Relaxed surfaces of MgPd4 (Cmmm)

Miller indices refer to the conventional cell with roughly a = 3.9 Å, b = 19.6 Å, c = 3.9 Å. A slab's termination, or an adsorbate's site, needn't be the most stable one. Unless it was free, the lattice is the bulk crystal's, which may come from another functional.

A (151) slab (10 Mg and 40 Pd atoms), relaxed in r2SCAN:
50
Lattice="5.5332 0 0 -1.2716 12.049 0 0 0 23.3882" pbc="T T F"
Pd 2.617 0.08 7.212
Pd 5.364 0.069 7.208
Mg 1.244 2.462 7.154
Pd 4.013 2.474 7.176
Pd -0.105 4.899 7.165
Pd 2.652 4.899 7.164
Pd 1.301 7.293 7.199
Mg 4.068 7.345 7.176
Pd -0.059 9.724 7.223
Pd 2.7 9.711 7.215
Pd 1.214 0.906 9.443
Mg 3.983 0.904 9.42
Pd -0.144 3.308 9.418
Pd 2.612 3.307 9.415
Mg 1.26 5.719 9.399
Pd 4.024 5.724 9.407
Pd -0.097 8.132 9.439
Pd 2.671 8.137 9.448
Pd 4.081 10.55 9.478
Pd 1.31 10.554 9.492
Pd -0.179 1.729 11.694
Pd 2.588 1.729 11.694
Pd 1.218 4.126 11.665
Mg 3.987 4.137 11.666
Pd -0.139 6.544 11.67
Pd 2.626 6.541 11.663
Pd 1.278 8.966 11.725
Pd 4.044 8.963 11.718
Mg -0.083 11.37 11.722
Pd 2.686 11.381 11.723
Pd 3.962 2.552 13.945
Pd -0.177 4.957 13.91
Pd 2.594 4.953 13.897
Pd 1.233 7.37 13.94
Pd 4.001 7.375 13.949
Pd 2.564 0.151 13.973
Pd 5.32 0.15 13.97
Mg 1.193 2.554 13.969
Pd -0.12 9.783 13.982
Mg 2.644 9.788 13.989
Pd 1.163 0.984 16.213
Mg 3.932 0.996 16.234
Pd -0.189 3.389 16.18
Pd 2.559 3.378 16.176
Pd 1.204 5.796 16.174
Pd 3.963 5.783 16.165
Mg -0.164 8.162 16.213
Pd 2.603 8.214 16.189
Pd 1.252 10.608 16.224
Pd 4.009 10.608 16.223

A (010) slab (4 Mg and 16 Pd atoms), relaxed in r2SCAN:
20
Lattice="3.8808 0 0 0 3.944 0 0 0 32.0703" pbc="T T F"
Pd 1.94 0 7.205
Pd 0 1.972 7.202
Mg 0 0 9.114
Pd 1.94 1.972 9.15
Pd 1.94 0 11.108
Pd 0 1.972 11.108
Mg 0 0 13.081
Pd 1.94 1.972 13.067
Pd 1.94 0 15.045
Pd 0 1.972 15.043
Pd 0 0 17.026
Pd 1.94 1.972 17.027
Mg 1.94 0 18.989
Pd 0 1.972 19.003
Pd 0 0 20.963
Pd 1.94 1.972 20.962
Pd 0 1.972 22.92
Mg 1.94 0 22.957
Pd 0 0 24.865
Pd 1.94 1.972 24.868

A (131) slab (10 Mg and 40 Pd atoms), relaxed in r2SCAN:
50
Lattice="5.5332 0 0 1.4503 10.7037 0 0 0 26.5646" pbc="T T F"
Pd 1.277 1.942 7.284
Pd 4.049 1.92 7.286
Mg 6.871 10.376 7.712
Pd 4.098 10.32 7.754
Pd 2.703 8.007 8.201
Pd 5.461 8.01 8.2
Mg 4.061 5.631 8.646
Pd 1.29 5.665 8.687
Pd 2.66 3.362 9.187
Pd 5.433 3.356 9.159
Pd 1.26 0.97 9.763
Pd 4.026 0.973 9.77
Pd 1.304 9.298 10.226
Mg 4.071 9.292 10.227
Pd 2.671 6.929 10.725
Pd 5.43 6.933 10.725
Mg 1.266 4.595 11.228
Pd 4.038 4.597 11.234
Pd 2.634 2.265 11.786
Pd 5.399 2.266 11.778
Pd 2.674 10.592 12.256
Pd 5.442 10.582 12.258
Mg 1.268 8.223 12.759
Pd 4.033 8.218 12.757
Pd 2.633 5.878 13.282
Pd 5.399 5.878 13.282
Pd 1.232 3.539 13.808
Mg 3.997 3.533 13.806
Pd 2.591 1.165 14.308
Pd 5.357 1.174 14.307
Pd 2.631 9.491 14.778
Pd 5.399 9.49 14.787
Pd 1.227 7.16 15.331
Mg 3.999 7.161 15.337
Pd 2.594 4.827 15.84
Pd 5.368 4.824 15.84
Mg 1.194 2.465 16.338
Pd 3.961 2.459 16.338
Pd 2.554 0.082 16.801
Pd 5.322 0.08 16.795
Pd 2.605 8.394 17.378
Pd 5.365 8.4 17.405
Mg 1.204 6.125 17.918
Pd 3.975 6.092 17.877
Pd 2.562 3.75 18.363
Pd 5.337 3.746 18.364
Pd 1.167 1.437 18.811
Mg 3.928 1.381 18.853
Pd 3.988 9.814 19.281
Pd 6.749 9.837 19.279

A (001) slab (6 Mg and 24 Pd atoms), relaxed in r2SCAN with the first 10 atoms held:
30
Lattice="3.8808 0 0 1.9404 9.8668 0 0 0 24.18" pbc="T T F"
Pd 1.94 0 11.104
Mg 3.881 1.975 11.104
Pd 1.94 3.942 11.104
Pd 3.881 5.925 11.104
Mg 1.94 7.892 11.104
Pd 0 0 13.076
Pd 1.94 1.969 13.076
Pd 3.881 3.94 13.076
Pd 1.94 5.926 13.076
Pd 3.881 7.898 13.076
Pd 1.94 0 7.177
Mg 3.881 2.003 7.169
Pd 1.94 3.95 7.207
Pd 3.881 5.917 7.207
Mg 1.94 7.864 7.169
Pd 0 0 9.112
Pd 1.94 1.969 9.119
Pd 3.881 3.929 9.147
Pd 1.94 5.937 9.147
Pd 3.881 7.898 9.119
Pd 1.94 0 15.039
Pd 1.94 3.94 15.027
Pd 3.881 5.927 15.027
Mg 3.881 1.97 15.062
Mg 1.94 7.897 15.062
Pd 0 0 16.982
Pd 1.94 1.974 16.97
Pd 3.881 3.929 16.952
Pd 1.94 5.938 16.952
Pd 3.881 7.893 16.97

A (151) slab (8 Mg and 32 Pd atoms), relaxed in RPBE:
40
Lattice="5.6455 0 0 -1.3092 12.2785 0 0 0 21.2544" pbc="T T F"
Pd 2.693 0.066 7.208
Pd 5.499 0.054 7.205
Mg 1.291 2.498 7.202
Pd 4.115 2.511 7.177
Pd -0.096 4.974 7.158
Pd 2.725 4.974 7.162
Pd 1.343 7.42 7.177
Mg 4.161 7.466 7.193
Pd -0.048 9.896 7.207
Pd 2.769 9.878 7.202
Mg 1.299 5.808 9.431
Pd 1.262 0.903 9.491
Mg 4.089 0.899 9.46
Pd -0.126 3.357 9.476
Pd 2.691 3.352 9.476
Pd 4.119 5.813 9.451
Pd -0.087 8.268 9.463
Pd 2.73 8.27 9.479
Pd 1.347 10.733 9.526
Pd 4.179 10.725 9.51
Pd -0.12 6.639 11.728
Pd 2.694 6.646 11.744
Pd -0.154 1.74 11.778
Pd 2.662 1.736 11.778
Pd 1.275 4.19 11.764
Mg 4.093 4.194 11.794
Pd 1.314 9.103 11.792
Pd 4.143 9.101 11.775
Mg -0.072 11.563 11.823
Pd 2.754 11.558 11.804
Pd -0.156 5.027 14.046
Pd 2.683 5.039 14.049
Pd 1.275 7.476 14.047
Pd 2.632 0.119 14.096
Pd 5.457 0.118 14.092
Mg 1.246 2.595 14.053
Pd 4.067 2.582 14.078
Pd 4.104 7.493 14.053
Mg 2.712 9.906 14.062
Pd -0.116 9.951 14.077

A (151) slab with H added as an adsorbate (1 H, 16 Mg and 64 Pd atoms), relaxed in RPBE with the first 40 atoms held:
81
Lattice="11.2911 0 0 -1.3092 12.2785 0 0 0 21.2544" pbc="T T F"
Pd 4.115 2.511 5.927
Pd 9.761 2.511 5.927
Pd -0.096 4.974 5.908
Pd 2.725 4.974 5.912
Pd 5.55 4.974 5.908
Pd 8.37 4.974 5.912
Pd 1.343 7.42 5.927
Pd 6.989 7.42 5.927
Mg 4.161 7.466 5.943
Mg 9.807 7.466 5.943
Pd 2.693 0.066 5.958
Pd 5.499 0.054 5.955
Pd 8.338 0.066 5.958
Pd 11.144 0.054 5.955
Mg 1.291 2.498 5.952
Mg 6.936 2.498 5.952
Pd -0.048 9.896 5.957
Pd 2.769 9.878 5.952
Pd 5.598 9.896 5.957
Pd 8.415 9.878 5.952
Pd 1.262 0.903 8.241
Mg 4.089 0.899 8.21
Pd 6.908 0.903 8.241
Mg 9.734 0.899 8.21
Pd -0.126 3.357 8.226
Pd 2.691 3.352 8.226
Pd 5.52 3.357 8.226
Pd 8.336 3.352 8.226
Mg 1.299 5.808 8.181
Pd 4.119 5.813 8.201
Mg 6.945 5.808 8.181
Pd 9.764 5.813 8.201
Pd -0.087 8.268 8.213
Pd 2.73 8.27 8.229
Pd 5.559 8.268 8.213
Pd 8.375 8.27 8.229
Pd 1.347 10.733 8.276
Pd 4.179 10.725 8.26
Pd 6.993 10.733 8.276
Pd 9.824 10.725 8.26
Pd -0.157 1.738 10.529
Pd 2.668 1.733 10.528
Pd 5.491 1.742 10.52
Pd 8.31 1.738 10.518
Pd 1.276 4.18 10.516
Mg 4.097 4.197 10.543
Pd 6.919 4.196 10.511
Mg 9.737 4.194 10.542
Pd -0.118 6.63 10.472
Pd 2.697 6.643 10.492
Pd 5.527 6.645 10.48
Pd 8.34 6.646 10.495
Pd 1.313 9.098 10.541
Pd 4.14 9.106 10.528
Pd 6.967 9.108 10.544
Pd 9.795 9.099 10.526
Mg -0.071 11.562 10.616
Pd 2.754 11.562 10.553
Mg 5.574 11.565 10.568
Pd 8.4 11.564 10.552
Pd 5.459 0.123 12.825
Pd 8.279 0.127 12.828
Mg 1.248 2.579 12.808
Pd 4.077 2.585 12.812
Mg 6.893 2.599 12.789
Pd 9.71 2.585 12.811
Pd -0.157 5.02 12.794
Pd 2.69 5.033 12.799
Pd 5.494 5.038 12.798
Pd 8.326 5.044 12.801
Pd 1.275 7.465 12.784
Pd 4.1 7.496 12.801
Pd 6.924 7.488 12.797
Pd 9.755 7.485 12.787
Mg 2.699 9.915 12.819
Mg 8.373 9.916 12.819
Pd 5.53 9.959 12.825
Pd 2.651 0.132 12.905
Pd 11.088 0.133 12.904
Pd -0.113 9.929 12.889
H -0.084 11.566 13.679

A (151) slab with H added as an adsorbate (1 H, 16 Mg and 64 Pd atoms), relaxed in RPBE with the first 40 atoms held:
81
Lattice="11.2911 0 0 -1.3092 12.2785 0 0 0 21.2544" pbc="T T F"
Pd 4.115 2.511 5.927
Pd 9.761 2.511 5.927
Pd -0.096 4.974 5.908
Pd 2.725 4.974 5.912
Pd 5.55 4.974 5.908
Pd 8.37 4.974 5.912
Pd 1.343 7.42 5.927
Pd 6.989 7.42 5.927
Mg 4.161 7.466 5.943
Mg 9.807 7.466 5.943
Pd 2.693 0.066 5.958
Pd 5.499 0.054 5.955
Pd 8.338 0.066 5.958
Pd 11.144 0.054 5.955
Mg 1.291 2.498 5.952
Mg 6.936 2.498 5.952
Pd -0.048 9.896 5.957
Pd 2.769 9.878 5.952
Pd 5.598 9.896 5.957
Pd 8.415 9.878 5.952
Pd 1.262 0.903 8.241
Mg 4.089 0.899 8.21
Pd 6.908 0.903 8.241
Mg 9.734 0.899 8.21
Pd -0.126 3.357 8.226
Pd 2.691 3.352 8.226
Pd 5.52 3.357 8.226
Pd 8.336 3.352 8.226
Mg 1.299 5.808 8.181
Pd 4.119 5.813 8.201
Mg 6.945 5.808 8.181
Pd 9.764 5.813 8.201
Pd -0.087 8.268 8.213
Pd 2.73 8.27 8.229
Pd 5.559 8.268 8.213
Pd 8.375 8.27 8.229
Pd 1.347 10.733 8.276
Pd 4.179 10.725 8.26
Pd 6.993 10.733 8.276
Pd 9.824 10.725 8.26
Pd -0.154 1.745 10.521
Pd 2.664 1.741 10.521
Pd 5.493 1.745 10.524
Pd 8.306 1.74 10.523
Pd 1.275 4.194 10.51
Mg 4.094 4.195 10.54
Pd 6.923 4.197 10.513
Mg 9.741 4.195 10.54
Pd -0.125 6.641 10.488
Pd 5.522 6.643 10.481
Pd 2.696 6.653 10.502
Pd 8.344 6.654 10.496
Pd 4.142 9.107 10.529
Pd 6.961 9.107 10.545
Pd 9.795 9.114 10.537
Pd 1.306 9.112 10.555
Mg -0.072 11.575 10.562
Pd 2.753 11.56 10.55
Mg 5.573 11.568 10.571
Pd 8.4 11.561 10.552
Pd 2.63 0.129 12.83
Pd 5.457 0.121 12.839
Pd 8.276 0.123 12.843
Pd 11.105 0.136 12.828
Mg 1.246 2.596 12.793
Pd 4.073 2.586 12.825
Mg 6.89 2.593 12.797
Pd 9.705 2.587 12.822
Pd -0.16 5.009 12.799
Pd 2.689 5.034 12.798
Pd 5.489 5.029 12.798
Pd 8.324 5.039 12.797
Pd 1.291 7.465 12.833
Pd 4.102 7.49 12.806
Pd 6.909 7.475 12.797
Pd 9.719 7.477 12.823
Mg 2.712 9.913 12.814
Mg 8.353 9.912 12.813
Pd 5.526 9.956 12.827
Pd -0.122 9.99 12.879
H -0.155 8.279 13.547

A (151) slab with H added as an adsorbate (1 H, 16 Mg and 64 Pd atoms), relaxed in RPBE with the first 40 atoms held:
81
Lattice="11.2911 0 0 -1.3092 12.2785 0 0 0 21.2544" pbc="T T F"
Pd 4.115 2.511 5.927
Pd 9.761 2.511 5.927
Pd -0.096 4.974 5.908
Pd 2.725 4.974 5.912
Pd 5.55 4.974 5.908
Pd 8.37 4.974 5.912
Pd 1.343 7.42 5.927
Pd 6.989 7.42 5.927
Mg 4.161 7.466 5.943
Mg 9.807 7.466 5.943
Pd 2.693 0.066 5.958
Pd 5.499 0.054 5.955
Pd 8.338 0.066 5.958
Pd 11.144 0.054 5.955
Mg 1.291 2.498 5.952
Mg 6.936 2.498 5.952
Pd -0.048 9.896 5.957
Pd 2.769 9.878 5.952
Pd 5.598 9.896 5.957
Pd 8.415 9.878 5.952
Pd 1.262 0.903 8.241
Mg 4.089 0.899 8.21
Pd 6.908 0.903 8.241
Mg 9.734 0.899 8.21
Pd -0.126 3.357 8.226
Pd 2.691 3.352 8.226
Pd 5.52 3.357 8.226
Pd 8.336 3.352 8.226
Mg 1.299 5.808 8.181
Pd 4.119 5.813 8.201
Mg 6.945 5.808 8.181
Pd 9.764 5.813 8.201
Pd -0.087 8.268 8.213
Pd 2.73 8.27 8.229
Pd 5.559 8.268 8.213
Pd 8.375 8.27 8.229
Pd 1.347 10.733 8.276
Pd 4.179 10.725 8.26
Pd 6.993 10.733 8.276
Pd 9.824 10.725 8.26
Pd -0.151 1.744 10.527
Pd 2.667 1.738 10.526
Pd 5.493 1.74 10.528
Pd 8.312 1.737 10.526
Pd 1.285 4.192 10.522
Mg 4.1 4.196 10.543
Pd 6.925 4.191 10.511
Mg 9.744 4.192 10.541
Pd -0.118 6.64 10.482
Pd 5.53 6.642 10.482
Pd 8.348 6.648 10.498
Pd 2.704 6.656 10.509
Pd 1.315 9.106 10.549
Pd 4.151 9.106 10.527
Pd 6.966 9.103 10.543
Pd 9.795 9.106 10.526
Mg -0.07 11.567 10.572
Pd 2.756 11.556 10.554
Mg 5.577 11.566 10.573
Pd 8.402 11.562 10.551
Pd 2.638 0.116 12.846
Pd 5.465 0.115 12.843
Pd 8.284 0.122 12.848
Pd 11.106 0.123 12.845
Mg 1.247 2.584 12.802
Pd 4.066 2.582 12.825
Mg 6.897 2.588 12.796
Pd 9.713 2.579 12.83
Pd -0.161 5.016 12.797
Pd 5.515 5.015 12.798
Pd 8.34 5.036 12.801
Pd 1.254 7.478 12.847
Pd 4.138 7.483 12.842
Pd 6.928 7.469 12.802
Pd 9.761 7.489 12.803
Mg 2.72 9.893 12.812
Mg 8.364 9.905 12.808
Pd -0.115 9.96 12.832
Pd 5.543 9.953 12.829
Pd 2.698 5.03 12.85
H 2.7 6.765 13.619

A (151) slab with O added as an adsorbate (16 Mg, 1 O and 64 Pd atoms), relaxed in RPBE with the first 40 atoms held:
81
Lattice="11.2911 0 0 -1.3092 12.2785 0 0 0 21.2544" pbc="T T F"
Pd 4.115 2.511 5.927
Pd 9.761 2.511 5.927
Pd -0.096 4.974 5.908
Pd 2.725 4.974 5.912
Pd 5.55 4.974 5.908
Pd 8.37 4.974 5.912
Pd 1.343 7.42 5.927
Pd 6.989 7.42 5.927
Mg 4.161 7.466 5.943
Mg 9.807 7.466 5.943
Pd 2.693 0.066 5.958
Pd 5.499 0.054 5.955
Pd 8.338 0.066 5.958
Pd 11.144 0.054 5.955
Mg 1.291 2.498 5.952
Mg 6.936 2.498 5.952
Pd -0.048 9.896 5.957
Pd 2.769 9.878 5.952
Pd 5.598 9.896 5.957
Pd 8.415 9.878 5.952
Pd 1.262 0.903 8.241
Mg 4.089 0.899 8.21
Pd 6.908 0.903 8.241
Mg 9.734 0.899 8.21
Pd -0.126 3.357 8.226
Pd 2.691 3.352 8.226
Pd 5.52 3.357 8.226
Pd 8.336 3.352 8.226
Mg 1.299 5.808 8.181
Pd 4.119 5.813 8.201
Mg 6.945 5.808 8.181
Pd 9.764 5.813 8.201
Pd -0.087 8.268 8.213
Pd 2.73 8.27 8.229
Pd 5.559 8.268 8.213
Pd 8.375 8.27 8.229
Pd 1.347 10.733 8.276
Pd 4.179 10.725 8.26
Pd 6.993 10.733 8.276
Pd 9.824 10.725 8.26
Pd -0.155 1.745 10.526
Pd 2.664 1.74 10.522
Pd 5.493 1.743 10.522
Pd 8.31 1.742 10.523
Pd 1.268 4.195 10.507
Mg 4.095 4.193 10.539
Pd 6.913 4.202 10.513
Mg 9.736 4.197 10.541
Pd 2.697 6.649 10.494
Pd 8.342 6.646 10.497
Pd -0.109 6.651 10.505
Pd 5.515 6.656 10.505
Pd 4.139 9.105 10.543
Pd 6.965 9.099 10.535
Pd 9.793 9.1 10.521
Pd 1.313 9.108 10.559
Mg -0.072 11.57 10.571
Pd 2.755 11.558 10.563
Mg 5.577 11.567 10.569
Pd 8.401 11.56 10.551
Pd 2.622 0.145 12.848
Pd 5.477 0.143 12.843
Pd 8.289 0.135 12.849
Pd 11.103 0.139 12.846
Mg 1.244 2.601 12.795
Pd 4.075 2.58 12.828
Mg 6.901 2.598 12.799
Pd 9.713 2.586 12.832
Pd -0.169 5.022 12.795
Pd 2.681 5.004 12.793
Pd 5.5 5.016 12.804
Pd 8.332 5.032 12.811
Pd 6.936 7.459 12.796
Pd 9.738 7.48 12.8
Mg 8.359 9.91 12.809
Pd -0.161 9.974 12.823
Pd 5.579 9.974 12.816
Pd 1.216 7.466 12.855
Pd 4.164 7.474 12.855
Mg 2.716 10 12.891
O 2.684 8.314 13.953

A (151) slab with O added as an adsorbate (16 Mg, 1 O and 64 Pd atoms), relaxed in RPBE with the first 40 atoms held:
81
Lattice="11.2911 0 0 -1.3092 12.2785 0 0 0 21.2544" pbc="T T F"
Pd 4.115 2.511 5.927
Pd 9.761 2.511 5.927
Pd -0.096 4.974 5.908
Pd 2.725 4.974 5.912
Pd 5.55 4.974 5.908
Pd 8.37 4.974 5.912
Pd 1.343 7.42 5.927
Pd 6.989 7.42 5.927
Mg 4.161 7.466 5.943
Mg 9.807 7.466 5.943
Pd 2.693 0.066 5.958
Pd 5.499 0.054 5.955
Pd 8.338 0.066 5.958
Pd 11.144 0.054 5.955
Mg 1.291 2.498 5.952
Mg 6.936 2.498 5.952
Pd -0.048 9.896 5.957
Pd 2.769 9.878 5.952
Pd 5.598 9.896 5.957
Pd 8.415 9.878 5.952
Pd 1.262 0.903 8.241
Mg 4.089 0.899 8.21
Pd 6.908 0.903 8.241
Mg 9.734 0.899 8.21
Pd -0.126 3.357 8.226
Pd 2.691 3.352 8.226
Pd 5.52 3.357 8.226
Pd 8.336 3.352 8.226
Mg 1.299 5.808 8.181
Pd 4.119 5.813 8.201
Mg 6.945 5.808 8.181
Pd 9.764 5.813 8.201
Pd -0.087 8.268 8.213
Pd 2.73 8.27 8.229
Pd 5.559 8.268 8.213
Pd 8.375 8.27 8.229
Pd 1.347 10.733 8.276
Pd 4.179 10.725 8.26
Pd 6.993 10.733 8.276
Pd 9.824 10.725 8.26
Pd -0.15 1.741 10.523
Pd 2.667 1.737 10.519
Pd 5.491 1.741 10.517
Pd 8.311 1.735 10.521
Pd 1.279 4.189 10.513
Mg 4.099 4.197 10.534
Pd 6.916 4.191 10.509
Mg 9.74 4.187 10.537
Pd -0.121 6.632 10.468
Pd 2.695 6.644 10.492
Pd 5.514 6.649 10.498
Pd 8.344 6.642 10.484
Pd 4.137 9.097 10.521
Pd 9.788 9.097 10.523
Pd 8.406 11.556 10.546
Pd 1.316 9.104 10.553
Pd 6.954 9.122 10.567
Mg -0.071 11.563 10.569
Pd 2.754 11.554 10.56
Mg 5.569 11.565 10.569
Pd 2.623 0.141 12.835
Pd 8.296 0.094 12.825
Pd 11.108 0.113 12.836
Pd 5.484 0.152 12.825
Mg 1.241 2.588 12.801
Pd 4.069 2.582 12.81
Mg 6.905 2.578 12.797
Pd 9.713 2.566 12.82
Pd -0.158 5.001 12.793
Pd 2.696 5.023 12.789
Pd 5.498 5.005 12.794
Pd 8.338 5.014 12.79
Pd 1.247 7.434 12.772
Pd 6.963 7.433 12.779
Pd 9.761 7.476 12.793
Pd -0.137 9.949 12.822
Mg 8.373 9.896 12.826
Pd 4.097 7.438 12.887
Pd 5.576 9.935 12.867
Mg 2.631 9.952 12.899
O 4.073 9.148 13.995
